Relaxed structures: Im-3m Ta(110) on P21/c La2Si2O7(011)

11 cells of Ta(110) on 1 of La2Si2O7(011), with [1-13] along [100]; the film is strained by +2.2% and −0.7% in the plane and −0.6% along its normal. The learned potential PET-MAD placed the film on the substrate, for up to three pairs of terminations. DFT then relaxed up to 6 Å on each side of the interface, with the rest of the substrate held and the rest of the film rigid, and the same atoms of each slab alone.

The interface (La24O84Si24Ta55), relaxed in r2SCAN+rVV10:
187
Lattice="5.4243 0 0 -0.0936 15.7818 0 0 0 46.08" pbc="T T F"
La 4.159 8.813 6.897
La 4.361 2.788 7.102
O 2.598 10.458 7.114
O 1.254 2.454 7.33
O -0.059 10.707 7.473
O 0.51 7.665 7.556
O 4.003 0.796 7.715
La 3.93 12.674 8.106
Si 1.398 10.665 8.207
O 2.923 4.249 8.301
O 0.158 4.462 8.373
O 3.037 7.548 8.421
Si 1.486 3.535 8.505
Si 1.482 7.847 8.847
O 5.3 14.545 8.781
O 1.75 12.05 8.939
Si 4.056 15.571 8.963
O 2.789 14.564 9.096
O 1.398 9.43 9.277
La 4.201 5.778 9.748
O 1.453 2.929 10.048
O 0.997 6.945 10.08
O 4.534 12.316 10.193
O 4.272 0.711 10.311
La 1.281 13.653 10.687
O 3.96 10.018 11.267
Si 1.524 3.777 11.435
O 2.748 4.847 11.433
O 3.736 7.356 11.52
Si 4.138 11.605 11.58
O 0.158 4.639 11.714
Si 4.211 0.273 11.862
O 2.79 12.223 12.246
O -0.082 15.005 12.211
Si 3.972 8.756 12.257
O 2.753 15.262 12.288
La 1.401 6.818 12.412
O -0.044 11.924 12.576
O 1.871 2.879 12.726
O 4.497 1.539 12.817
O 5.337 8.669 13.152
O 2.748 8.839 13.36
La 4.075 3.812 13.551
La 1.358 0.878 13.71
La 4.066 13.662 13.984
La 1.349 10.728 14.143
O 2.677 5.701 14.335
O 0.087 5.87 14.542
O 0.927 13.001 14.877
O 3.553 11.661 14.969
O 0.044 2.616 15.118
La 4.023 7.722 15.283
O 2.634 2.317 15.449
Si 1.452 5.784 15.438
O 2.578 15.059 15.407
O -0.011 15.317 15.483
Si 1.214 14.267 15.832
O 5.299 9.881 15.94
Si 1.278 2.92 16.131
O 1.738 7.153 16.238
Si 3.943 10.743 16.234
O 2.71 9.691 16.343
O 1.448 4.509 16.439
La 4.108 0.986 16.923
O 1.217 13.835 17.395
O 0.888 2.108 17.466
O 4.537 7.585 17.509
O 4.113 11.64 17.58
La 1.317 8.707 18.051
O 3.976 5.184 18.535
O 2.715 0.002 18.631
O 3.686 2.54 18.737
Si 1.388 14.732 18.741
Si 4.147 6.773 18.844
O 0.031 15.594 19.035
Si 4.117 11.208 19.143
Si 3.973 3.909 19.537
O 2.79 7.377 19.526
O 5.342 10.158 19.491
O 2.753 10.415 19.568
La 1.401 1.971 19.692
O 5.38 7.077 19.856
O 1.778 13.814 20.006
O 4.404 12.474 20.097
O 5.337 3.823 20.432
O 2.748 3.993 20.64
La 3.982 14.747 20.831
La 1.264 11.813 20.99
La 4.066 8.816 21.264
La 1.349 5.881 21.423
O 2.677 0.854 21.615
O 0.087 1.024 21.822
O 3.553 6.814 22.249
O 0.927 8.154 22.158
O -0.049 13.551 22.398
La 4.023 2.875 22.563
Si 1.446 0.961 22.681
O 2.578 10.213 22.687
O 0.01 10.435 22.808
O 2.482 13.248 22.809
Si 1.235 9.395 23.155
O 1.652 2.435 23.29
O 5.277 5.055 23.253
O 2.713 4.855 23.517
Si 3.922 5.932 23.526
Si 1.142 13.909 23.459
O 1.373 15.517 23.721
La 4.052 11.89 24.228
O 1.236 8.897 24.745
O 4.03 6.795 24.909
O 0.627 13.301 24.855
O 4.379 2.744 25.017
La 1.214 3.948 25.077
O 2.54 10.955 25.758
O 3.357 13.56 25.892
O 4.293 0.344 25.995
O 2.037 1.884 25.997
Si 1.301 9.967 26.006
Si 3.637 1.875 26.142
O -0.005 10.897 26.097
Si 4.009 6.095 26.404
O 2.66 5.243 26.515
O 5.341 5.23 26.56
Si 3.816 14.748 26.815
La 1.384 12.717 26.956
La 1.302 6.907 27.488
O 1.511 9.259 27.495
O 4.047 7.278 27.571
La 0.791 0.923 27.662
O 3.959 2.227 27.712
O 5.127 14.408 27.742
O 2.591 15.155 27.824
Ta 4.099 7.956 29.641
Ta 1.736 9.553 29.574
Ta 3.528 2.393 29.718
Ta 5.196 13.809 29.894
Ta 2.739 15.186 29.938
Ta 4.678 10.871 30.019
Ta 3.825 5.179 30.13
Ta 0.97 3.808 30.151
Ta 2.224 12.359 30.195
Ta 1.299 6.799 30.327
Ta 0.481 0.941 30.375
Ta 0.283 8.821 32.203
Ta 4.845 3.048 32.297
Ta 2.36 4.495 32.332
Ta 3.232 10.232 32.259
Ta 0.751 11.625 32.294
Ta 3.768 13.071 32.305
Ta 1.287 14.487 32.311
Ta 4.344 0.143 32.369
Ta 1.942 1.617 32.375
Ta 5.254 5.91 32.355
Ta 2.839 7.402 32.353
Ta 0.386 0.893 34.618
Ta 3.336 2.327 34.618
Ta 0.862 3.762 34.618
Ta 3.812 5.197 34.618
Ta 1.338 6.632 34.618
Ta 4.288 8.066 34.618
Ta 1.814 9.501 34.618
Ta 4.764 10.936 34.618
Ta 2.29 12.37 34.618
Ta 5.24 13.805 34.618
Ta 2.766 15.24 34.618
Ta 4.334 0.175 36.969
Ta 1.86 1.61 36.969
Ta 4.811 3.045 36.969
Ta 2.336 4.479 36.969
Ta 5.287 5.914 36.969
Ta 2.812 7.349 36.969
Ta 0.338 8.784 36.969
Ta 3.289 10.218 36.969
Ta 0.815 11.653 36.969
Ta 3.765 13.088 36.969
Ta 1.291 14.522 36.969
Ta 0.384 0.888 39.162
Ta 3.334 2.323 39.162
Ta 0.86 3.758 39.162
Ta 3.811 5.192 39.162
Ta 1.336 6.627 39.162
Ta 4.287 8.062 39.162
Ta 1.812 9.497 39.162
Ta 4.763 10.931 39.162
Ta 2.289 12.366 39.162
Ta 5.239 13.801 39.162
Ta 2.765 15.236 39.162

The strained slab of Im-3m Ta(110) alone (Ta55), relaxed in r2SCAN+rVV10:
55
Lattice="5.4243 0 0 -0.0936 15.7818 0 0 0 22.4" pbc="T T F"
Ta 0.406 0.898 6.684
Ta 3.357 2.333 6.684
Ta 0.883 3.768 6.684
Ta 3.833 5.202 6.684
Ta 1.36 6.638 6.684
Ta 4.309 8.072 6.684
Ta 1.835 9.507 6.684
Ta 4.785 10.941 6.684
Ta 2.312 12.377 6.684
Ta 5.261 13.811 6.684
Ta 2.787 15.246 6.683
Ta 4.356 0.181 8.898
Ta 1.882 1.616 8.898
Ta 4.832 3.05 8.898
Ta 2.358 4.485 8.898
Ta 5.308 5.92 8.898
Ta 2.834 7.355 8.898
Ta 0.36 8.789 8.898
Ta 3.31 10.224 8.898
Ta 0.836 11.659 8.898
Ta 3.787 13.094 8.899
Ta 1.312 14.528 8.898
Ta 0.407 0.899 11.202
Ta 3.357 2.334 11.202
Ta 0.883 3.768 11.202
Ta 3.834 5.203 11.202
Ta 1.359 6.638 11.202
Ta 4.31 8.072 11.202
Ta 1.836 9.507 11.202
Ta 4.786 10.942 11.202
Ta 2.312 12.377 11.202
Ta 5.262 13.811 11.202
Ta 2.788 15.246 11.202
Ta 4.356 0.182 13.554
Ta 1.882 1.616 13.554
Ta 4.832 3.051 13.554
Ta 2.358 4.486 13.554
Ta 5.308 5.92 13.554
Ta 2.834 7.355 13.554
Ta 0.36 8.79 13.554
Ta 3.31 10.224 13.554
Ta 0.836 11.659 13.554
Ta 3.786 13.094 13.554
Ta 1.312 14.529 13.554
Ta 0.406 0.895 15.746
Ta 3.356 2.329 15.746
Ta 0.882 3.764 15.746
Ta 3.832 5.199 15.746
Ta 1.358 6.633 15.746
Ta 4.308 8.068 15.746
Ta 1.834 9.503 15.746
Ta 4.784 10.937 15.746
Ta 2.31 12.372 15.746
Ta 5.26 13.807 15.746
Ta 2.786 15.242 15.746
